Relaxed crystal structures

KCuP2Se5 (P21/c), relaxed in r2SCAN+rVV10:
{"group": "P2_1/c", "cell": {"a": 10.583, "b": 7.714, "c": 13.066, "beta": 120.89}, "sites": [["K", "4e", 0.1196, 0.1309, 0.222], ["Cu", "4e", 0.3577, 0.6617, 0.17], ["P", "4e", 0.3049, 0.6543, 0.4208], ["P", "4e", 0.3263, 0.0659, 0.0421], ["Se", "4e", 0.1152, 0.1874, 0.9635], ["Se", "4e", 0.1957, 0.566, 0.239], ["Se", "4e", 0.2055, 0.6297, 0.9601], ["Se", "4e", 0.4277, 0.532, 0.7258], ["Se", "4e", 0.4615, 0.241, 0.505]]}

SrCuP (P63/mmc), relaxed in r2SCAN+rVV10:
{"group": "P6_3/mmc", "cell": {"a": 4.09, "c": 8.463}, "sites": [["Sr", "2a", 0, 0, 0], ["Cu", "2c", "1/3", "2/3", 0.25], ["P", "2d", "1/3", "2/3", 0.75]]}

Li2CuP (F-43m), relaxed in r2SCAN+rVV10:
{"group": "F-43m", "cell": {"a": 5.726}, "sites": [["P", "4a", 0, 0, 0], ["Cu", "4c", 0.25, 0.25, 0.25], ["Li", "4b", 0.5, 0.5, 0.5], ["Li", "4d", 0.75, 0.75, 0.75]]}

CuAlSn2P4 (I-4), relaxed in r2SCAN+rVV10:
{"group": "I-4", "cell": {"a": 5.582, "c": 11.209}, "sites": [["Cu", "2a", 0, 0, 0], ["Sn", "2b", 0, 0, 0.5], ["Al", "2c", 0, 0.5, 0.25], ["Sn", "2d", 0, 0.5, 0.75], ["P", "8g", 0.2195, 0.2429, 0.121]]}

CuAlSn2P4 (I-42m), relaxed in r2SCAN+rVV10:
{"group": "I-42m", "cell": {"a": 5.603, "c": 11.125}, "sites": [["Cu", "2a", 0, 0, 0], ["Al", "2b", 0, 0, 0.5], ["Sn", "4d", 0, 0.5, 0.25], ["P", "8i", 0.2432, 0.2432, 0.1098]]}

CuZnSn3P5 (C2), relaxed in r2SCAN+rVV10:
{"group": "C2", "cell": {"a": 12.618, "b": 5.623, "c": 12.616, "beta": 89.91}, "sites": [["Cu", "4c", 0.0498, 0.75, 0.1495], ["Zn", "4c", 0.1496, 0.7432, 0.449], ["Sn", "4c", 0.3553, 0.7288, 0.0486], ["Sn", "4c", 0.7469, 0.7358, 0.2532], ["Sn", "4c", 0.9523, 0.2349, 0.3515], ["P", "2a", 0, -0.0539, 0], ["P", "4c", 0.188, 0.5095, 0.1039], ["P", "4c", 0.4119, 0.01, 0.1963], ["P", "4c", 0.5981, 0.4578, 0.2965], ["P", "4c", 0.7953, -0.0088, 0.4093], ["P", "2b", 0, 0.5144, 0.5]]}

MgCuSn3P5 (C2), relaxed in r2SCAN+rVV10:
{"group": "C2", "cell": {"a": 12.722, "b": 5.704, "c": 12.849, "beta": 90.38}, "sites": [["Cu", "4c", 0.0512, 0.75, 0.1453], ["Mg", "4c", 0.1508, 0.7427, 0.4476], ["Sn", "4c", 0.3565, 0.731, 0.0481], ["Sn", "4c", 0.7496, 0.7367, 0.2442], ["Sn", "4c", 0.9557, 0.235, 0.3443], ["P", "2a", 0, -0.0501, 0], ["P", "4c", 0.1891, 0.5136, 0.1], ["P", "4c", 0.4145, 0.0123, 0.1926], ["P", "4c", 0.6002, 0.469, 0.2866], ["P", "4c", 0.8026, -0.0128, 0.3952], ["P", "2b", 0, 0.485, 0.5]]}

CuZnSn3P5 (P1), relaxed in r2SCAN+rVV10:
{"group": "P1", "cell": {"a": 6.902, "b": 6.913, "c": 5.632, "alpha": 65.95, "beta": 65.89, "gamma": 80.31}, "sites": [["Cu", "1a", 0, 0, 0], ["Zn", "1a", 0.1886, 0.3964, 0.2006], ["Sn", "1a", 0.3874, 0.808, 0.4119], ["Sn", "1a", 0.5987, 0.1964, 0.6243], ["Sn", "1a", 0.8093, 0.5954, 0.7985], ["P", "1a", 0.2673, 0.105, 0.0595], ["P", "1a", 0.4828, 0.4943, 0.2546], ["P", "1a", 0.7213, 0.9093, 0.4202], ["P", "1a", 0.9227, 0.2805, 0.6593], ["P", "1a", 0.0926, 0.7077, 0.8864]]}

CuZnSn3P5 (C2), relaxed in r2SCAN+rVV10:
{"group": "C2", "cell": {"a": 12.617, "b": 5.622, "c": 25.24, "beta": 89.91}, "sites": [["Sn", "4c", 0.3554, 0.7284, 0.0241], ["Cu", "4c", 0.5499, 0.2516, 0.0751], ["Sn", "4c", 0.7446, 0.7282, 0.126], ["Sn", "4c", 0.9553, 0.229, 0.1744], ["Cu", "4c", 0.1497, 0.7499, 0.2249], ["Sn", "4c", 0.3469, 0.2358, 0.2768], ["Sn", "4c", 0.5523, 0.7347, 0.3259], ["Zn", "4c", 0.7494, 0.244, 0.3747], ["Zn", "4c", 0.9498, 0.7412, 0.4252], ["Sn", "4c", 0.15, 0.2422, 0.475], ["P", "2a", 0, -0.055, 0], ["P", "4c", 0.1879, 0.5099, 0.0521], ["P", "4c", 0.4121, 0.0097, 0.0981], ["P", "4c", 0.5998, 0.4456, 0.1502], ["P", "4c", 0.7879, 0.0096, 0.2021], ["P", "4c", 0.0119, 0.5099, 0.2483], ["P", "4c", 0.1981, -0.0422, 0.2984], ["P", "4c", 0.3951, 0.4917, 0.3548], ["P", "4c", 0.5999, 0.0144, 0.4], ["P", "4c", 0.8042, 0.4916, 0.4455], ["P", "2b", 0, -0.0305, 0.5]]}

CuZnSn3P5 (P21), relaxed in r2SCAN+rVV10:
{"group": "P2_1", "cell": {"a": 6.877, "b": 6.559, "c": 10.495, "beta": 109.16}, "sites": [["Cu", "2a", 0.4378, 0, 0.7023], ["Zn", "2a", 0.0374, 0, 0.898], ["Sn", "2a", 0.6305, 0.0082, 0.0933], ["Sn", "2a", 0.2263, 0.0086, 0.295], ["Sn", "2a", 0.8302, -0.0028, 0.5031], ["P", "2a", 0.4368, 0.3471, 0.7033], ["P", "2a", 0.0335, 0.3623, 0.9116], ["P", "2a", 0.6441, 0.3901, 0.1156], ["P", "2a", 0.2441, 0.3914, 0.2895], ["P", "2a", 0.8112, 0.3852, 0.485]]}
